Relaxed structures from a DFT study of the reaction Zn (adatom) + Al (top layer) → Zn (top layer) + Al (adatom) (an adatom's exchange into the top layer) on clean AlN(10-10)

They can include metastable forms and reference structures, such as a clean host or a free molecule. Learned potentials proposed many of the starting structures, and made any amorphous part.

A slab (Al48H16N48Zn), relaxed in r2SCAN+rVV10 with the first 48 atoms held:
113
Lattice="12.4152 0 0 0 9.9456 0 0 0 22.5" pbc="T T F"
H 0 4.48 6
H 3.104 4.48 6
H 6.208 4.48 6
H 9.311 4.48 6
H 0 9.453 6
H 3.104 9.453 6
H 6.208 9.453 6
H 9.311 9.453 6
H 0 2.213 6.542
H 3.104 2.213 6.542
H 6.208 2.213 6.542
H 9.311 2.213 6.542
H 0 7.186 6.542
H 3.104 7.186 6.542
H 6.208 7.186 6.542
H 9.311 7.186 6.542
Al 0 0 7.501
Al 3.104 0 7.501
Al 6.208 0 7.501
Al 9.311 0 7.501
N 0 1.898 7.501
N 3.104 1.898 7.501
N 6.208 1.898 7.501
N 9.311 1.898 7.501
Al 0 4.973 7.501
Al 3.104 4.973 7.501
Al 6.208 4.973 7.501
Al 9.311 4.973 7.501
N 0 6.871 7.501
N 3.104 6.871 7.501
N 6.208 6.871 7.501
N 9.311 6.871 7.501
Al 1.552 2.486 8.397
Al 4.656 2.486 8.397
Al 7.76 2.486 8.397
Al 10.863 2.486 8.397
N 1.552 4.385 8.397
N 4.656 4.385 8.397
N 7.76 4.385 8.397
N 10.863 4.385 8.397
Al 1.552 7.459 8.397
Al 4.656 7.459 8.397
Al 7.76 7.459 8.397
Al 10.863 7.459 8.397
N 1.552 9.357 8.397
N 4.656 9.357 8.397
N 7.76 9.357 8.397
N 10.863 9.357 8.397
N 1.552 1.878 10.179
N 4.651 1.88 10.169
N 7.76 1.877 10.174
N 10.868 1.88 10.169
Al 1.552 4.936 10.203
Al 4.657 4.935 10.198
Al 7.759 4.939 10.189
Al 10.863 4.935 10.198
N 1.552 6.847 10.18
N 4.658 6.844 10.179
N 7.759 6.845 10.176
N 10.861 6.844 10.18
Al 1.552 9.912 10.198
Al 4.655 9.916 10.195
Al 7.76 9.915 10.196
Al 10.864 9.916 10.195
Al -0.001 2.478 11.048
Al 3.105 2.477 11.049
Al 3.105 7.457 11.047
Al 6.211 7.467 11.041
Al 9.308 7.467 11.041
Al 12.414 7.458 11.047
Al 6.207 2.461 11.061
Al 9.311 2.461 11.061
N 3.108 4.365 11.1
N 6.221 4.36 11.102
N 9.298 4.36 11.102
N 12.411 4.365 11.1
N -0.001 9.342 11.09
N 3.104 9.342 11.09
N 6.206 9.34 11.079
N 9.313 9.34 11.079
N 6.124 1.84 12.841
N 9.395 1.84 12.841
N 0.013 1.861 12.887
N 3.091 1.861 12.887
Al 6.173 4.938 12.916
Al 9.346 4.938 12.916
N 0 6.825 12.882
N 3.104 6.825 12.882
N 6.21 6.83 12.871
N 9.309 6.83 12.871
Al 0.001 4.932 12.973
Al 3.102 4.932 12.973
Al -0.001 9.903 12.966
Al 3.105 9.903 12.965
Al 6.197 9.917 12.956
Al 9.322 9.917 12.956
Al 1.552 2.602 13.533
Al 4.643 2.597 13.526
Al 10.876 2.597 13.526
Al 1.552 7.57 13.526
Al 4.657 7.569 13.523
Al 10.862 7.569 13.523
Zn 7.76 2.523 13.578
Al 7.76 7.584 13.561
N 1.552 4.351 13.747
N 1.552 9.317 13.73
N 4.653 9.311 13.734
N 7.76 9.335 13.703
N 10.866 9.311 13.734
N 4.666 4.355 13.757
N 10.853 4.355 13.757
N 7.759 4.473 13.859
Al 7.759 5.187 15.506
